Relaxed crystal structures

Sr5Pb3 (I4/mcm), relaxed in r2SCAN:
{"group": "I4/mcm", "cell": {"a": 8.698, "c": 16.548}, "sites": [["Sr", "4c", 0, 0, 0], ["Sr", "16l", 0.1764, 0.6764, 0.1404], ["Pb", "4a", 0, 0, 0.25], ["Pb", "8h", 0.3756, 0.8756, 0]]}

Sr2Pb (Fm-3m), relaxed in r2SCAN:
{"group": "Fm-3m", "cell": {"a": 8.06}, "sites": [["Sr", "8c", 0.25, 0.25, 0.25], ["Pb", "4a", 0, 0, 0]]}

Sr5CaPb3 (Imm2), relaxed in r2SCAN:
{"group": "Imm2", "cell": {"a": 5.647, "b": 16.935, "c": 7.985}, "sites": [["Pb", "2a", 0, 0, 0.012], ["Pb", "4d", 0, 0.3361, 1.0011], ["Ca", "2b", 0, 0.5, 0.7605], ["Sr", "2b", 0, 0.5, 0.2613], ["Sr", "4d", 0, 0.165, 0.2525], ["Sr", "4d", 0, 0.1672, 0.7528]]}

Sr5CaPb3 (P4/nmm), relaxed in r2SCAN:
{"group": "P4/nmm", "origin": 1, "cell": {"a": 5.643, "c": 23.947}, "sites": [["Ca", "2a", 0, 0, 0], ["Sr", "2b", 0, 0, 0.5], ["Sr", "4f", 0, 0, 0.1622], ["Sr", "4f", 0, 0, 0.3311], ["Pb", "2c", 0, 0.5, 0.0765], ["Pb", "2c", 0, 0.5, 0.7535], ["Pb", "2c", 0, 0.5, 0.4155]]}

Sr3PtPb (Pnma), relaxed in r2SCAN:
{"group": "Pnma", "cell": {"a": 8.552, "b": 11.254, "c": 7.65}, "sites": [["Pt", "4b", 0, 0, 0.5], ["Pb", "4c", 0.0895, 0.25, 0.9683], ["Sr", "4c", 0.4631, 0.25, 0.112], ["Sr", "8d", 0.3113, 0.0575, 0.6791]]}
